Relaxed structures from a DFT study of the reaction N-H* + SiH3(NSi2H6) → N-SiH3* + disilazane (first ligand exchange) on β-Si3N4(0001) with 6.0 NH2 and 6.0 NH per nm²

They can include metastable forms and reference structures, such as a clean host or a free molecule. Learned potentials proposed many of the starting structures, and made any amorphous part.

A slab (H47N69Si46), relaxed in r2SCAN+rVV10 with the first 60 atoms held:
162
Lattice="13.1581 0 0 -6.5791 11.3953 0 0 0 25" pbc="T T F"
H 10.907 0.976 6
H 6.859 1.361 6
H 1.971 1.461 6
H 4.328 4.775 6
H 0.28 5.159 6
H 8.55 5.26 6
H -2.251 8.573 6
H 6.859 8.958 6
H 1.971 9.058 6
H 4.546 1.866 6.36
H -0.657 2.727 6.36
H 9.269 3.005 6.359
H -2.033 5.664 6.36
H 5.922 6.525 6.36
H 2.689 6.803 6.359
H 4.546 9.463 6.36
H -0.657 10.323 6.36
H -3.89 10.602 6.359
N 8.772 0 7.197
Si 10.487 0.212 7.197
Si 7.731 1.379 7.197
Si 1.52 2.207 7.197
N -0.203 2.392 7.197
N 4.609 2.426 7.197
N 8.752 2.779 7.197
N 2.193 3.798 7.197
Si 3.908 4.011 7.197
Si 1.152 5.177 7.197
Si 8.099 6.006 7.197
N -1.97 6.225 7.197
N 6.376 6.191 7.197
N 2.173 6.577 7.197
N -4.386 7.597 7.197
Si -2.672 7.809 7.197
Si 7.731 8.975 7.197
Si 1.52 9.804 7.197
N -0.203 9.989 7.197
N 4.609 10.023 7.197
N -4.406 10.375 7.197
N 4.386 0 8.649
N 10.985 1.02 8.649
N 1.97 1.372 8.649
N 6.783 1.406 8.649
Si 5.059 1.591 8.649
Si -1.152 2.42 8.649
Si 9.251 3.586 8.649
N -2.193 3.799 8.649
N 4.406 4.818 8.649
N 0.203 5.205 8.649
N 8.549 5.171 8.649
Si -1.52 5.389 8.649
Si 5.427 6.218 8.649
Si 2.672 7.384 8.649
N 4.386 7.597 8.649
N -2.173 8.617 8.649
N 1.97 8.969 8.649
N 6.782 9.003 8.649
Si 5.059 9.188 8.649
Si -1.152 10.017 8.649
Si -3.908 11.183 8.649
Si 10.492 0.201 10.102
Si 7.738 1.39 10.103
Si 1.506 2.208 10.102
N -0.219 2.392 10.094
N 4.619 2.414 10.095
N 8.76 2.792 10.094
N 2.193 3.799 10.131
Si 3.915 3.998 10.102
Si 1.159 5.189 10.102
Si 8.086 6.006 10.102
N -1.961 6.212 10.094
N 6.36 6.191 10.094
N 2.182 6.591 10.095
N -4.386 7.596 10.13
Si -2.665 7.797 10.102
Si 7.739 8.987 10.101
Si 1.505 9.804 10.102
N -0.219 9.988 10.094
N 4.617 10.01 10.095
N -4.399 10.389 10.094
N 2.193 11.394 10.134
N 4.384 0.002 11.646
N 10.988 1.003 11.556
N 1.952 1.377 11.556
N 6.797 1.418 11.559
Si 5.078 1.587 11.557
Si -1.164 2.409 11.556
Si 9.245 3.601 11.557
N -2.194 3.799 11.649
N 4.411 4.802 11.556
N 0.216 5.222 11.557
N 8.531 5.175 11.556
Si -1.505 5.386 11.556
Si 5.418 6.206 11.556
Si 2.67 7.4 11.554
N -2.169 8.6 11.555
N 1.948 8.97 11.559
N 6.796 9.015 11.556
Si 5.078 9.185 11.554
Si -1.166 10.007 11.553
Si -3.913 11.2 11.556
N 4.388 7.598 11.651
N -0.155 2.424 12.935
N 4.567 2.453 12.939
N 8.752 2.723 12.938
N 6.423 6.218 12.938
N -2.018 6.252 12.937
N 2.188 6.514 12.94
N -0.16 10.026 12.93
N 4.566 10.057 12.933
N -4.407 10.324 12.938
Si 10.478 0.235 13.024
Si 7.72 1.364 13.028
Si 1.539 2.208 13.02
Si 3.9 4.022 13.018
Si 1.144 5.156 13.019
Si 8.118 6.007 13.02
Si -2.681 7.826 13.02
Si 7.723 8.961 13.02
Si 1.53 9.812 13.018
N 2.195 3.798 13.182
N -4.387 7.598 13.184
N 2.195 11.393 13.2
H 4.161 1.82 13.627
H 9.506 2.684 13.623
H -0.497 3.096 13.62
H -2.431 5.62 13.621
H 2.974 6.416 13.586
H 6.081 6.893 13.62
H 4.225 9.418 13.645
H -3.653 10.284 13.623
H -0.506 10.69 13.621
H 1.82 7.936 14.332
N 10.92 1.146 14.421
N 6.723 1.291 14.432
N 2.098 1.379 14.428
N 4.333 4.935 14.422
N 0.144 5.096 14.426
N 8.679 5.176 14.427
N -2.238 8.727 14.426
N 1.983 8.936 14.434
N 6.722 8.893 14.43
H 1.784 0.429 14.568
H 11.9 1.351 14.551
H 6.066 2.038 14.598
H 8.367 4.226 14.569
H 5.313 5.137 14.563
H -0.522 5.844 14.555
H -1.258 8.923 14.57
H 6.093 9.665 14.598
H 10.491 0.833 15.28
H 7.189 0.996 15.278
H 2.04 1.916 15.282
H 3.891 4.629 15.277
H 0.64 4.894 15.283
H 8.634 5.713 15.282
H -2.679 8.415 15.28
H 7.216 8.638 15.275
Si 2.366 9.51 15.994
H 3.77 10.007 16.109
H 1.502 10.641 16.438
H 2.21 8.398 16.968

A slab (H47N69Si46), relaxed in r2SCAN+rVV10 with the first 60 atoms held:
162
Lattice="13.1581 0 0 -6.5791 11.3953 0 0 0 25" pbc="T T F"
H 10.907 0.976 6
H 6.859 1.361 6
H 1.971 1.461 6
H 4.328 4.775 6
H 0.28 5.159 6
H 8.55 5.26 6
H -2.251 8.573 6
H 6.859 8.958 6
H 1.971 9.058 6
H 4.546 1.866 6.36
H -0.657 2.727 6.36
H 9.269 3.005 6.359
H -2.033 5.664 6.36
H 5.922 6.525 6.36
H 2.689 6.803 6.359
H 4.546 9.463 6.36
H -0.657 10.323 6.36
H -3.89 10.602 6.359
N 8.772 0 7.197
Si 10.487 0.212 7.197
Si 7.731 1.379 7.197
Si 1.52 2.207 7.197
N -0.203 2.392 7.197
N 4.609 2.426 7.197
N 8.752 2.779 7.197
N 2.193 3.798 7.197
Si 3.908 4.011 7.197
Si 1.152 5.177 7.197
Si 8.099 6.006 7.197
N -1.97 6.225 7.197
N 6.376 6.191 7.197
N 2.173 6.577 7.197
N -4.386 7.597 7.197
Si -2.672 7.809 7.197
Si 7.731 8.975 7.197
Si 1.52 9.804 7.197
N -0.203 9.989 7.197
N 4.609 10.023 7.197
N -4.406 10.375 7.197
N 4.386 0 8.649
N 10.985 1.02 8.649
N 1.97 1.372 8.649
N 6.783 1.406 8.649
Si 5.059 1.591 8.649
Si -1.152 2.42 8.649
Si 9.251 3.586 8.649
N -2.193 3.799 8.649
N 4.406 4.818 8.649
N 0.203 5.205 8.649
N 8.549 5.171 8.649
Si -1.52 5.389 8.649
Si 5.427 6.218 8.649
Si 2.672 7.384 8.649
N 4.386 7.597 8.649
N -2.173 8.617 8.649
N 1.97 8.969 8.649
N 6.782 9.003 8.649
Si 5.059 9.188 8.649
Si -1.152 10.017 8.649
Si -3.908 11.183 8.649
N 8.772 0 10.125
Si 10.492 0.201 10.098
Si 7.738 1.39 10.1
Si 1.508 2.208 10.1
N -0.217 2.393 10.092
N 4.616 2.412 10.095
N 8.76 2.792 10.095
N 2.192 3.799 10.127
Si 3.913 3.998 10.101
Si 1.158 5.189 10.101
Si 8.083 6.007 10.101
N -1.963 6.212 10.094
N 6.358 6.192 10.096
N 2.178 6.594 10.101
N -4.387 7.597 10.129
Si -2.666 7.797 10.101
Si 7.739 8.986 10.1
Si 1.508 9.805 10.105
N -0.218 9.985 10.099
N 4.613 10.009 10.093
N -4.397 10.388 10.094
N 10.992 1.008 11.546
N 6.79 9.009 11.55
Si 5.072 9.181 11.55
N 1.963 1.377 11.551
N 6.793 1.417 11.552
Si 5.074 1.585 11.557
Si -1.158 2.411 11.554
Si 9.247 3.604 11.555
N 4.404 4.804 11.554
N 0.212 5.215 11.551
N 8.531 5.176 11.554
Si -1.506 5.389 11.558
Si 5.41 6.206 11.557
Si 2.655 7.4 11.57
N -2.173 8.599 11.556
N 1.958 8.98 11.566
Si -1.158 9.996 11.564
Si -3.908 11.196 11.556
N -2.192 3.8 11.651
N 4.377 7.596 11.661
N -2.187 11.389 11.659
N -0.153 2.406 12.934
N 4.57 2.456 12.938
N 8.745 2.735 12.938
N 6.417 6.212 12.937
N -2.019 6.257 12.941
N 4.574 10.063 12.928
N -4.416 10.323 12.935
Si 10.479 0.239 13.006
Si 7.721 1.369 13.014
Si 1.544 2.208 13.014
Si 3.9 4.027 13.019
Si 1.133 5.152 13.018
Si 8.111 6.005 13.017
N 2.13 6.549 12.964
Si -2.694 7.827 13.018
Si 7.716 8.959 13.013
Si 1.544 9.813 13.029
N -0.153 9.981 12.957
N 8.777 0.013 13.147
N 2.196 3.801 13.171
N 8.761 7.595 13.175
H 4.156 1.825 13.624
H 9.5 2.695 13.622
H -0.48 3.096 13.612
H -2.44 5.623 13.619
H 2.883 6.506 13.65
H 6.067 6.873 13.628
H 4.256 9.421 13.646
H -3.66 10.27 13.618
H -0.497 10.653 13.642
N 10.911 1.127 14.421
N 6.727 1.277 14.422
N 2.112 1.382 14.422
N 4.336 4.929 14.422
N 0.105 5.002 14.401
N 8.674 5.18 14.427
N -2.293 8.75 14.423
N 6.72 8.899 14.43
N 2.096 9.127 14.536
H 1.805 0.431 14.561
H 11.883 1.348 14.578
H 6.057 2.016 14.578
H 8.358 4.231 14.569
H 5.313 5.119 14.585
H -0.558 5.748 14.552
H -1.315 8.931 14.594
H 6.12 9.694 14.598
H 2.56 9.884 15.025
H 10.429 0.889 15.275
H 7.207 1.02 15.273
H 2.058 1.919 15.276
H 3.856 4.671 15.272
H 0.614 4.807 15.253
H 8.62 5.72 15.279
H -2.745 8.422 15.266
H 7.228 8.651 15.268
H 0.106 7.625 15.484
Si 1.525 7.989 15.691
H 2.317 6.737 15.802
H 1.632 8.658 17.021

A slab (H47N69Si46), relaxed in r2SCAN+rVV10 with the first 60 atoms held:
162
Lattice="13.1581 0 0 -6.5791 11.3953 0 0 0 25" pbc="T T F"
H 10.907 0.976 6
H 6.859 1.361 6
H 1.971 1.461 6
H 4.328 4.775 6
H 0.28 5.159 6
H 8.55 5.26 6
H -2.251 8.573 6
H 6.859 8.958 6
H 1.971 9.058 6
H 4.546 1.866 6.36
H -0.657 2.727 6.36
H 9.268 3.005 6.359
H -2.033 5.664 6.36
H 5.922 6.525 6.36
H 2.69 6.803 6.359
H 4.546 9.463 6.36
H -0.657 10.323 6.36
H -3.89 10.602 6.359
N 8.772 0 7.197
Si 10.487 0.212 7.197
Si 7.731 1.378 7.197
Si 1.52 2.207 7.197
N -0.203 2.392 7.197
N 4.609 2.426 7.197
N 8.752 2.779 7.197
N 2.193 3.798 7.197
Si 3.908 4.011 7.197
Si 1.152 5.177 7.197
Si 8.099 6.006 7.197
N -1.97 6.225 7.197
N 6.376 6.19 7.197
N 2.173 6.577 7.197
N -4.386 7.597 7.197
Si -2.672 7.809 7.197
Si 7.731 8.975 7.197
Si 1.52 9.804 7.197
N -0.203 9.989 7.197
N 4.609 10.023 7.197
N -4.406 10.375 7.197
N 4.386 0 8.649
N 10.985 1.02 8.649
N 1.97 1.372 8.649
N 6.782 1.406 8.649
Si 5.059 1.591 8.649
Si -1.152 2.42 8.649
Si 9.251 3.586 8.649
N -2.193 3.798 8.649
N 4.406 4.818 8.649
N 0.203 5.205 8.649
N 8.549 5.171 8.649
Si -1.52 5.39 8.649
Si 5.427 6.218 8.649
Si 2.672 7.384 8.649
N 4.386 7.597 8.649
N -2.173 8.617 8.649
N 1.97 8.969 8.649
N 6.782 9.003 8.649
Si 5.059 9.188 8.649
Si -1.152 10.017 8.649
Si -3.908 11.183 8.649
Si 10.492 0.201 10.103
Si 7.738 1.39 10.104
Si 1.505 2.208 10.102
N -0.219 2.392 10.095
N 4.619 2.413 10.096
N 8.76 2.792 10.095
N 2.193 3.799 10.132
Si 3.914 3.998 10.102
Si 1.159 5.189 10.102
Si 8.086 6.006 10.102
N -1.962 6.212 10.095
N 6.36 6.19 10.095
N 2.182 6.59 10.095
N -4.386 7.597 10.131
Si -2.665 7.798 10.102
Si 7.738 8.987 10.102
Si 1.505 9.804 10.102
N -0.219 9.988 10.094
N 4.616 10.01 10.095
N -4.399 10.389 10.095
N 2.193 11.394 10.135
N 4.384 0.002 11.646
N 10.989 1.003 11.557
N 1.952 1.377 11.556
N 6.797 1.418 11.559
Si 5.077 1.586 11.557
Si -1.164 2.409 11.556
Si 9.246 3.601 11.557
N -2.193 3.799 11.649
N 4.411 4.802 11.556
N 0.216 5.222 11.557
N 8.531 5.175 11.557
Si -1.505 5.386 11.557
Si 5.418 6.206 11.556
Si 2.67 7.399 11.555
N -2.169 8.6 11.556
N 1.949 8.97 11.558
N 6.795 9.016 11.557
Si 5.077 9.185 11.555
Si -1.167 10.007 11.554
Si -3.913 11.199 11.556
N 4.388 7.598 11.651
N -0.154 2.426 12.934
N 4.565 2.453 12.938
N 8.753 2.723 12.938
N 6.423 6.219 12.938
N -2.018 6.253 12.937
N 2.189 6.514 12.94
N -0.16 10.026 12.932
N 4.562 10.055 12.935
N -4.406 10.323 12.938
Si 10.477 0.235 13.025
Si 7.72 1.365 13.028
Si 1.539 2.209 13.02
Si 3.9 4.022 13.018
Si 1.144 5.157 13.019
Si 8.118 6.007 13.021
Si -2.681 7.826 13.021
Si 7.723 8.961 13.021
Si 1.53 9.811 13.017
N 2.195 3.798 13.182
N -4.387 7.598 13.185
N 2.194 11.393 13.201
H 4.157 1.82 13.625
H 9.506 2.684 13.624
H -0.496 3.101 13.618
H -2.431 5.62 13.622
H 2.973 6.416 13.588
H 6.082 6.894 13.621
H 4.205 9.416 13.64
H -3.651 10.281 13.621
H -0.504 10.696 13.619
H 1.827 7.936 14.335
N 10.923 1.148 14.419
N 6.721 1.294 14.43
N 2.098 1.378 14.427
N 4.335 4.933 14.422
N 0.145 5.096 14.426
N 8.678 5.176 14.428
N -2.239 8.728 14.426
N 1.991 8.936 14.431
N 6.722 8.894 14.43
H 11.903 1.36 14.537
H 1.786 0.427 14.564
H 6.061 2.04 14.591
H 8.367 4.226 14.569
H 5.315 5.135 14.561
H -0.521 5.844 14.557
H -1.26 8.93 14.568
H 6.087 9.664 14.59
H 10.512 0.818 15.281
H 7.182 1.001 15.279
H 2.038 1.913 15.282
H 3.897 4.62 15.278
H 0.64 4.89 15.282
H 8.632 5.713 15.282
H -2.679 8.418 15.282
H 7.216 8.65 15.277
Si 2.28 9.531 16.005
H 3.633 10.141 16.155
H 1.311 10.579 16.436
H 2.191 8.402 16.967

A slab (H47N69Si46), relaxed in r2SCAN+rVV10 with the first 60 atoms held:
162
Lattice="13.1581 0 0 -6.5791 11.3953 0 0 0 25" pbc="T T F"
H 10.907 0.976 6
H 6.859 1.361 6
H 1.971 1.461 6
H 4.328 4.775 6
H 0.28 5.159 6
H 8.55 5.26 6
H -2.251 8.573 6
H 6.859 8.958 6
H 1.971 9.058 6
H 4.546 1.866 6.36
H -0.657 2.727 6.36
H 9.269 3.005 6.359
H -2.033 5.664 6.36
H 5.922 6.525 6.36
H 2.689 6.803 6.359
H 4.546 9.463 6.36
H -0.657 10.323 6.36
H -3.89 10.602 6.359
N 8.772 0 7.197
Si 10.487 0.212 7.197
Si 7.731 1.379 7.197
Si 1.52 2.207 7.197
N -0.203 2.392 7.197
N 4.609 2.426 7.197
N 8.752 2.779 7.197
N 2.193 3.798 7.197
Si 3.908 4.011 7.197
Si 1.152 5.177 7.197
Si 8.099 6.006 7.197
N -1.97 6.225 7.197
N 6.376 6.191 7.197
N 2.173 6.577 7.197
N -4.386 7.597 7.197
Si -2.672 7.809 7.197
Si 7.731 8.975 7.197
Si 1.52 9.804 7.197
N -0.203 9.989 7.197
N 4.609 10.023 7.197
N -4.406 10.375 7.197
N 4.386 0 8.649
N 10.985 1.02 8.649
N 1.97 1.372 8.649
N 6.783 1.406 8.649
Si 5.059 1.591 8.649
Si -1.152 2.42 8.649
Si 9.251 3.586 8.649
N -2.193 3.799 8.649
N 4.406 4.818 8.649
N 0.203 5.205 8.649
N 8.549 5.171 8.649
Si -1.52 5.389 8.649
Si 5.427 6.218 8.649
Si 2.672 7.384 8.649
N 4.386 7.597 8.649
N -2.173 8.617 8.649
N 1.97 8.969 8.649
N 6.782 9.003 8.649
Si 5.059 9.188 8.649
Si -1.152 10.017 8.649
Si -3.908 11.183 8.649
Si 10.492 0.201 10.102
Si 7.738 1.39 10.103
Si 1.506 2.208 10.102
N -0.219 2.392 10.094
N 4.619 2.413 10.095
N 8.76 2.792 10.094
N 2.193 3.799 10.131
Si 3.914 3.998 10.101
Si 1.159 5.189 10.102
Si 8.086 6.006 10.102
N -1.961 6.212 10.094
N 6.361 6.191 10.094
N 2.182 6.591 10.095
N -4.386 7.597 10.131
Si -2.665 7.797 10.102
Si 7.739 8.987 10.102
Si 1.505 9.803 10.102
N -0.219 9.988 10.094
N 4.617 10.01 10.095
N -4.399 10.389 10.094
N 2.193 11.394 10.134
N 4.384 0.001 11.645
N 10.988 1.003 11.556
N 1.951 1.377 11.556
N 6.797 1.418 11.558
Si 5.077 1.586 11.556
Si -1.164 2.409 11.556
Si 9.246 3.601 11.557
N -2.193 3.799 11.648
N 4.412 4.802 11.555
N 0.216 5.223 11.557
N 8.531 5.175 11.556
Si -1.505 5.386 11.557
Si 5.418 6.206 11.556
Si 2.67 7.4 11.555
N -2.169 8.6 11.556
N 1.948 8.97 11.559
N 6.796 9.016 11.556
Si 5.077 9.185 11.555
Si -1.167 10.007 11.553
Si -3.913 11.2 11.556
N 4.388 7.598 11.651
N -0.155 2.425 12.935
N 4.564 2.451 12.936
N 8.753 2.723 12.937
N 6.423 6.219 12.937
N -2.018 6.252 12.937
N 2.19 6.515 12.942
N -0.161 10.027 12.931
N 4.563 10.055 12.935
N -4.407 10.323 12.938
Si 10.477 0.235 13.024
Si 7.72 1.365 13.027
Si 1.539 2.209 13.019
Si 3.9 4.021 13.016
Si 1.145 5.158 13.019
Si 8.118 6.007 13.02
Si -2.681 7.826 13.021
Si 7.723 8.961 13.02
Si 1.529 9.812 13.018
N 2.196 3.798 13.182
N -4.387 7.598 13.184
N 2.193 11.394 13.2
H 4.156 1.819 13.623
H 9.506 2.682 13.623
H -0.496 3.1 13.619
H -2.432 5.62 13.622
H 2.974 6.417 13.59
H 6.082 6.895 13.62
H 4.214 9.417 13.643
H -3.652 10.282 13.622
H -0.505 10.696 13.619
H 1.824 7.942 14.349
N 10.921 1.146 14.42
N 6.719 1.297 14.427
N 2.098 1.379 14.428
N 4.339 4.93 14.421
N 0.145 5.097 14.426
N 8.678 5.175 14.427
N -2.238 8.728 14.426
N 1.986 8.942 14.438
N 6.722 8.893 14.43
H 11.901 1.357 14.542
H 1.785 0.429 14.568
H 6.059 2.043 14.585
H 8.368 4.225 14.566
H 5.319 5.133 14.556
H -0.521 5.844 14.557
H -1.258 8.927 14.566
H 6.092 9.665 14.596
H 10.504 0.822 15.281
H 7.18 1.007 15.278
H 2.044 1.917 15.281
H 3.905 4.616 15.277
H 0.641 4.892 15.283
H 8.629 5.711 15.282
H -2.676 8.413 15.281
H 7.216 8.641 15.275
Si 2.287 9.552 16.004
H 3.67 10.089 16.165
H 1.372 10.662 16.397
H 2.118 8.456 16.993

A molecule (H7NSi2), relaxed in r2SCAN+rVV10:
10
H7NSi2
H 0.859 0.093 -1.426
Si -0.387 1.503 0.004
N 0.36 0.054 -0.55
Si 0.27 -1.502 0.189
H 0.595 2.603 0.179
H -1.444 1.991 -0.919
H -1.004 1.175 1.312
H 0.782 -1.47 1.582
H -1.124 -2.014 0.247
H 1.094 -2.434 -0.618
